Relaxed surfaces of BeBiAsCs4 (P21/m)

Miller indices refer to the conventional cell with roughly a = 11.0 Å, b = 6.3 Å, c = 10.1 Å, beta = 110.7°. A slab's termination, or an adsorbate's site, needn't be the most stable one. Unless it was free, the lattice is the bulk crystal's, which may come from another functional.

A (001) slab (4 As, 4 Be, 4 Bi and 16 Cs atoms), relaxed in r2SCAN+rVV10:
28
Lattice="6.306 0 0 0 10.9712 0 0 0 32.9364" pbc="T T F"
Cs 1.577 8.365 8.195
Cs 4.73 2.515 8.263
As 1.577 0.859 9.44
Bi 4.73 6.371 9.587
Cs 1.577 4.394 10.817
Cs 4.73 10.099 10.961
Be 1.577 0.83 11.486
Be 4.73 6.35 11.96
Cs 4.73 2.8 12.747
Cs 1.577 8.03 12.661
Bi 1.577 0.819 13.857
As 4.73 6.312 14.016
Cs 1.577 4.643 15.293
Cs 4.73 9.809 15.302
Cs 1.577 1.006 17.635
Cs 4.73 6.172 17.643
As 1.577 4.503 18.92
Bi 4.73 9.996 19.079
Cs 1.577 8.016 20.189
Cs 4.73 2.785 20.275
Be 1.577 4.465 20.976
Be 4.73 9.985 21.45
Cs 1.577 0.716 21.975
Cs 4.73 6.421 22.119
Bi 1.577 4.444 23.349
As 4.73 9.956 23.496
Cs 4.73 2.45 24.741
Cs 1.577 8.3 24.673

A (110) slab (4 As, 4 Be, 4 Bi and 16 Cs atoms), relaxed in r2SCAN+rVV10:
28
Lattice="10.1151 0 0 -3.9102 12.0351 0 0 0 25.7954" pbc="T T F"
Cs 7.501 0.566 8.205
Cs 5.434 7.082 8.217
Cs 1.655 2.484 9.083
Cs -0.143 8.121 9.089
Bi 5.249 3.433 9.793
As 3.053 9.352 10.04
Be 7.494 4.182 10.099
Be 4.988 10.013 10.202
Bi -2.888 10.765 10.282
As -0.741 4.822 10.62
Cs 0.648 11.827 11.427
Cs 2.564 5.958 11.513
Cs 8.651 1.344 12.109
Cs 6.773 7.182 12.083
Cs 5.636 3.672 13.713
Cs 3.759 9.509 13.687
Cs -0.269 4.896 14.282
Cs -2.264 11.062 14.368
As 3.035 6.031 15.175
Bi 5.183 0.088 15.513
Be 7.422 0.84 15.593
Be 4.916 6.672 15.696
As 9.357 1.502 15.756
Bi 7.16 7.42 16.002
Cs 2.438 2.733 16.706
Cs 0.64 8.369 16.712
Cs 6.976 3.772 17.578
Cs 4.909 10.288 17.591

A (20-1) slab (4 As, 4 Be, 4 Bi and 16 Cs atoms), relaxed in r2SCAN+rVV10:
28
Lattice="6.306 0 0 0 19.2723 0 0 0 25.9579" pbc="T T F"
Cs 1.577 9.654 8.18
Cs 4.73 0.325 8.444
Cs 4.73 14.805 8.88
Cs 1.577 5.267 9.461
Bi 4.73 11.156 9.881
As 1.577 1.808 10.144
Be 1.577 19.029 10.203
Be 4.73 8.804 10.265
Bi 1.577 16.665 10.31
As 4.73 6.816 10.768
Cs 1.577 12.985 11.511
Cs 4.73 3.296 11.579
Cs 1.577 8.609 12.168
Cs 4.73 18.21 12.215
Cs 1.577 1.063 13.742
Cs 4.73 10.663 13.79
Cs 4.73 6.287 14.447
Cs 1.577 15.976 14.379
As 1.577 12.457 15.19
Bi 4.73 2.607 15.648
Be 1.577 10.469 15.693
Be 4.73 0.244 15.755
As 4.73 17.464 15.814
Bi 1.577 8.116 16.077
Cs 4.73 14.005 16.497
Cs 1.577 4.468 17.077
Cs 1.577 18.947 17.514
Cs 4.73 9.618 17.778

A (10-2) slab (6 As, 6 Be, 6 Bi and 24 Cs atoms), relaxed in r2SCAN+rVV10 with the first 26 atoms held:
42
Lattice="6.306 0 0 0 20.6296 0 0 0 33.6632" pbc="T T F"
Cs 4.73 8.603 12.299
Cs 4.73 3.892 12.782
Cs 4.73 20.198 13.216
Be 4.73 12.083 13.305
As 1.577 18.153 13.535
Cs 4.73 15.967 14.012
Cs 1.577 13.289 14.625
As 4.73 11.104 15.102
Be 1.577 17.173 15.332
Cs 1.577 9.058 15.421
Cs 1.577 4.735 15.855
Bi 4.73 2.309 16.24
Cs 1.577 0.024 16.338
Cs 4.73 18.356 17.326
Bi 1.577 16.07 17.423
Cs 4.73 13.644 17.808
Cs 4.73 9.321 18.242
Be 4.73 1.206 18.331
As 1.577 7.275 18.561
Cs 4.73 5.09 19.038
Cs 1.577 2.412 19.652
As 4.73 0.227 20.129
Be 1.577 6.296 20.358
Cs 1.577 18.81 20.447
Cs 1.577 14.487 20.881
Cs 1.577 9.776 21.364
Cs 4.73 10.646 8.221
As 1.577 8.656 8.716
Cs 4.73 6.473 8.76
Be 1.577 7.444 10.364
Cs 1.577 15.625 10.813
Bi 4.73 13.264 11.243
Cs 1.577 10.939 11.484
Bi 1.577 6.149 12.363
Bi 4.73 12.23 21.301
Cs 4.73 7.441 22.18
Bi 1.577 5.115 22.42
Cs 4.73 2.754 22.85
Be 4.73 10.935 23.299
As 4.73 9.724 24.947
Cs 1.577 11.906 24.903
Cs 1.577 7.733 25.442
